Relaxed structures from a DFT study of SiCl2 adsorbed on Si-terminated C54-TiSi2(111) precovered with 8.8 Si per nm²

They can include metastable forms and reference structures, such as a clean host or a free molecule. Learned potentials proposed many of the starting structures, and made any amorphous part.

A slab (Cl2Si61Ti24), relaxed in rev-vdW-DF2 with the first 30 atoms held:
87
Lattice="11.8869 0 0 -3.2621 11.4608 0 0 0 25" pbc="T T F"
Si 0.07 2.651 6
Si 6.014 2.651 6
Si 2.945 6.471 6
Si 8.889 6.471 6
Si -0.123 10.292 6
Si 5.82 10.292 6
Si 3.042 1.896 6.934
Si 8.986 1.896 6.934
Si -0.026 5.716 6.934
Si 5.917 5.716 6.934
Si 2.849 9.536 6.934
Si 8.792 9.536 6.934
Ti 5.072 0.384 7.256
Ti 11.016 0.384 7.256
Ti 2.004 4.204 7.256
Ti 7.947 4.204 7.256
Ti -1.065 8.024 7.256
Ti 4.879 8.024 7.256
Ti -0.968 3.448 8.19
Ti 4.975 3.448 8.19
Ti 1.907 7.269 8.19
Ti 7.85 7.269 8.19
Ti -1.162 11.089 8.19
Ti 4.782 11.089 8.19
Si 1.062 1.936 8.512
Si 7.005 1.936 8.512
Si 3.937 5.757 8.512
Si 9.88 5.757 8.512
Si 0.868 9.577 8.512
Si 6.812 9.577 8.512
Si 4.014 1.182 9.425
Si 9.958 1.183 9.425
Si 0.951 5.007 9.423
Si 6.885 5.008 9.422
Si -2.123 8.828 9.418
Si 3.821 8.828 9.444
Si 2.914 3.438 9.693
Si 8.851 3.442 9.694
Si -0.158 7.267 9.692
Si 5.784 7.267 9.716
Si 2.721 11.089 9.706
Si 8.662 11.076 9.695
Si -0.036 2.658 10.665
Si 5.905 2.657 10.678
Si 2.838 6.466 10.684
Si 8.77 6.468 10.675
Si -0.228 10.292 10.675
Si 5.726 10.296 10.72
Ti 2.022 1.155 10.984
Ti 7.977 1.167 11.008
Ti -1.056 4.976 10.968
Ti 4.899 4.978 10.993
Ti 7.781 8.786 10.981
Ti 1.847 8.792 11.062
Ti 4.937 0.39 11.946
Ti 10.9 0.421 11.913
Ti 1.857 4.189 11.912
Ti 7.802 4.211 11.924
Ti -1.224 8.017 11.918
Ti 4.743 8.03 11.961
Si 9.871 2.768 12.146
Si 0.827 6.52 12.143
Si 3.924 2.746 12.171
Si 6.802 6.566 12.184
Si -2.219 10.382 12.186
Si 3.729 10.381 12.172
Si 0.67 9.585 13.13
Si 0.975 1.914 13.181
Si 6.877 1.924 13.182
Si 3.818 5.678 13.207
Si 9.77 5.689 13.184
Si 7.027 9.703 13.254
Si -0.208 4.248 13.538
Si 2.533 7.9 13.528
Si 2.86 0.431 13.582
Si 8.877 0.616 13.595
Si 5.751 4.251 13.572
Si 8.644 8.001 13.558
Si 4.909 9.861 14.209
Si 4.787 1.97 14.347
Si 1.711 5.655 14.341
Si 10.79 2.014 14.351
Si 7.689 5.772 14.369
Si -1.346 9.601 14.38
Si 3.327 8.836 15.538
Cl 2.125 10.093 16.657
Cl 4.106 7.386 16.785

A slab (Cl2Si61Ti24), relaxed in rev-vdW-DF2 with the first 30 atoms held:
87
Lattice="11.8869 0 0 -3.2621 11.4608 0 0 0 25" pbc="T T F"
Si 0.07 2.651 6
Si 6.014 2.651 6
Si 2.945 6.471 6
Si 8.889 6.471 6
Si -0.123 10.292 6
Si 5.82 10.292 6
Si 3.042 1.896 6.934
Si 8.986 1.896 6.934
Si -0.026 5.716 6.934
Si 5.917 5.716 6.934
Si 2.849 9.536 6.934
Si 8.792 9.536 6.934
Ti 5.072 0.384 7.256
Ti 11.016 0.384 7.256
Ti 2.004 4.204 7.256
Ti 7.947 4.204 7.256
Ti -1.065 8.024 7.256
Ti 4.879 8.024 7.256
Ti -0.968 3.448 8.19
Ti 4.975 3.448 8.19
Ti 1.907 7.269 8.19
Ti 7.85 7.269 8.19
Ti -1.162 11.089 8.19
Ti 4.782 11.089 8.19
Si 1.062 1.936 8.512
Si 7.005 1.936 8.512
Si 3.937 5.757 8.512
Si 9.88 5.757 8.512
Si 0.868 9.577 8.512
Si 6.812 9.577 8.512
Si 4.014 1.182 9.425
Si 9.958 1.183 9.425
Si 0.951 5.006 9.423
Si 6.885 5.008 9.422
Si -2.123 8.828 9.418
Si 3.821 8.828 9.444
Si 2.914 3.438 9.693
Si 8.851 3.442 9.694
Si -0.158 7.267 9.692
Si 5.785 7.267 9.716
Si 2.721 11.089 9.706
Si 8.662 11.076 9.695
Si -0.036 2.657 10.665
Si 5.905 2.656 10.678
Si 2.838 6.466 10.684
Si 8.77 6.468 10.675
Si -0.228 10.291 10.675
Si 5.726 10.296 10.72
Ti 2.022 1.155 10.984
Ti 7.977 1.167 11.008
Ti -1.056 4.976 10.968
Ti 4.899 4.978 10.993
Ti 7.781 8.786 10.981
Ti 1.847 8.791 11.062
Ti 4.937 0.39 11.946
Ti 10.901 0.421 11.913
Ti 1.857 4.189 11.912
Ti 7.802 4.211 11.924
Ti -1.224 8.017 11.917
Ti 4.742 8.03 11.961
Si 9.871 2.768 12.146
Si 0.827 6.52 12.143
Si 3.924 2.745 12.171
Si 6.802 6.566 12.184
Si -2.219 10.382 12.186
Si 3.728 10.381 12.172
Si 0.67 9.584 13.129
Si 0.976 1.914 13.181
Si 6.876 1.923 13.182
Si 3.818 5.678 13.207
Si 9.769 5.689 13.184
Si 7.029 9.703 13.255
Si -0.209 4.248 13.538
Si 2.532 7.899 13.528
Si 2.861 0.43 13.582
Si 8.877 0.616 13.595
Si 5.751 4.251 13.572
Si 8.645 8.001 13.558
Si 4.91 9.86 14.208
Si 4.787 1.97 14.347
Si 1.711 5.655 14.341
Si 10.791 2.015 14.35
Si 7.689 5.773 14.369
Si -1.346 9.6 14.38
Si 3.327 8.835 15.538
Cl 2.124 10.098 16.65
Cl 4.104 7.388 16.791

A slab (Cl2Si61Ti24), relaxed in rev-vdW-DF2 with the first 30 atoms held:
87
Lattice="11.8869 0 0 -3.2621 11.4608 0 0 0 25" pbc="T T F"
Si 0.07 2.651 6
Si 6.014 2.651 6
Si 2.945 6.471 6
Si 8.889 6.471 6
Si -0.123 10.292 6
Si 5.82 10.292 6
Si 3.042 1.896 6.934
Si 8.986 1.896 6.934
Si -0.026 5.716 6.934
Si 5.917 5.716 6.934
Si 2.849 9.536 6.934
Si 8.792 9.536 6.934
Ti 5.072 0.384 7.256
Ti 11.016 0.384 7.256
Ti 2.004 4.204 7.256
Ti 7.947 4.204 7.256
Ti -1.065 8.024 7.256
Ti 4.879 8.024 7.256
Ti -0.968 3.448 8.19
Ti 4.975 3.448 8.19
Ti 1.907 7.269 8.19
Ti 7.85 7.269 8.19
Ti -1.162 11.089 8.19
Ti 4.782 11.089 8.19
Si 1.062 1.936 8.512
Si 7.005 1.936 8.512
Si 3.937 5.757 8.512
Si 9.88 5.757 8.512
Si 0.868 9.577 8.512
Si 6.812 9.577 8.512
Si 4.016 1.186 9.418
Si 9.959 1.186 9.418
Si 0.942 5.006 9.428
Si 6.889 5.013 9.426
Si -2.117 8.822 9.428
Si 3.808 8.821 9.443
Si 2.92 3.442 9.692
Si 8.852 3.448 9.694
Si -0.148 7.267 9.721
Si 5.787 7.263 9.708
Si 2.719 11.085 9.705
Si 8.664 11.08 9.693
Si -0.054 2.638 10.661
Si 5.905 2.664 10.675
Si 2.817 6.467 10.71
Si 8.783 6.476 10.688
Si -0.222 10.297 10.679
Si 5.722 10.302 10.663
Ti 2.027 1.161 10.978
Ti 7.964 1.169 10.97
Ti -1.048 4.964 10.999
Ti 4.891 4.979 10.986
Ti 7.778 8.799 10.986
Ti 1.849 8.8 11.087
Ti 4.939 0.4 11.938
Ti 10.863 0.375 11.912
Ti 1.84 4.173 11.914
Ti 7.806 4.215 11.928
Ti 4.751 8.054 11.934
Ti -1.202 8.024 11.956
Si 9.847 2.714 12.14
Si 3.774 10.437 12.148
Si 3.926 2.753 12.159
Si 0.83 6.54 12.239
Si 6.792 6.57 12.184
Si -2.216 10.392 12.166
Si 0.929 1.855 13.158
Si 6.903 1.929 13.185
Si 9.775 5.74 13.202
Si 3.896 5.809 13.191
Si 0.678 9.598 13.174
Si 6.758 9.572 13.192
Si 8.798 0.462 13.537
Si -0.314 4.138 13.544
Si 5.723 4.253 13.541
Si 2.869 0.456 13.567
Si 8.612 8.059 13.572
Si 2.797 8.315 13.645
Si 1.723 5.325 14.231
Si 10.755 1.92 14.341
Si 4.807 1.983 14.338
Si 7.673 5.786 14.359
Si -1.388 9.654 14.363
Si 4.704 9.723 14.359
Si 2.162 7.132 15.587
Cl 0.596 7.807 16.749
Cl 3.797 6.893 16.835

A slab (Cl2Si61Ti24), relaxed in rev-vdW-DF2 with the first 30 atoms held:
87
Lattice="11.8869 0 0 -3.2621 11.4608 0 0 0 25" pbc="T T F"
Si 0.07 2.651 6
Si 6.014 2.651 6
Si 2.945 6.471 6
Si 8.889 6.471 6
Si -0.123 10.292 6
Si 5.82 10.292 6
Si 3.042 1.896 6.934
Si 8.986 1.896 6.934
Si -0.026 5.716 6.934
Si 5.917 5.716 6.934
Si 2.849 9.536 6.934
Si 8.792 9.536 6.934
Ti 5.072 0.384 7.256
Ti 11.016 0.384 7.256
Ti 2.004 4.204 7.256
Ti 7.947 4.204 7.256
Ti -1.065 8.024 7.256
Ti 4.879 8.024 7.256
Ti -0.968 3.448 8.19
Ti 4.975 3.448 8.19
Ti 1.907 7.269 8.19
Ti 7.85 7.269 8.19
Ti -1.162 11.089 8.19
Ti 4.782 11.089 8.19
Si 1.062 1.936 8.512
Si 7.005 1.936 8.512
Si 3.937 5.757 8.512
Si 9.88 5.757 8.512
Si 0.868 9.577 8.512
Si 6.812 9.577 8.512
Si 4.025 1.187 9.419
Si 9.948 1.185 9.412
Si 0.931 5.011 9.438
Si 6.891 5.016 9.439
Si -2.129 8.827 9.424
Si 3.819 8.824 9.423
Si 2.912 3.447 9.713
Si 8.847 3.45 9.7
Si -0.167 7.274 9.69
Si 5.79 7.264 9.704
Si 2.717 11.078 9.695
Si 8.661 11.084 9.682
Si -0.016 2.655 10.677
Si 5.909 2.657 10.691
Si 2.861 6.484 10.685
Si 8.774 6.475 10.691
Si -0.218 10.302 10.668
Si 5.707 10.286 10.674
Ti 7.954 1.142 10.97
Ti 2.037 1.157 10.966
Ti -1.062 4.986 11.049
Ti 4.897 4.97 11.007
Ti 1.834 8.8 11
Ti 7.777 8.804 11.001
Ti 4.942 0.382 11.928
Ti 10.873 0.355 11.904
Ti -1.201 8.037 11.937
Ti 4.743 8.03 11.934
Ti 1.882 4.21 11.971
Ti 7.826 4.214 11.966
Si 9.842 2.667 12.101
Si 0.855 6.569 12.096
Si -2.198 10.399 12.125
Si 3.939 2.734 12.183
Si 6.803 6.572 12.198
Si 3.732 10.384 12.167
Si 0.983 1.813 13.185
Si 6.914 1.876 13.197
Si 0.743 9.547 13.185
Si 6.682 9.534 13.196
Si -0.286 3.973 13.336
Si 4.036 5.831 13.283
Si 9.976 5.876 13.408
Si 2.908 0.425 13.567
Si 8.812 0.415 13.55
Si 5.763 4.202 13.592
Si 2.684 8.103 13.569
Si 8.609 8.113 13.588
Si 1.797 5.823 14.189
Si 10.764 1.87 14.332
Si 7.719 5.828 14.344
Si -1.375 9.67 14.295
Si 4.828 1.95 14.37
Si 4.593 9.617 14.355
Si -0.302 5.914 15.318
Cl -0.413 7.637 16.517
Cl -0.549 4.446 16.784
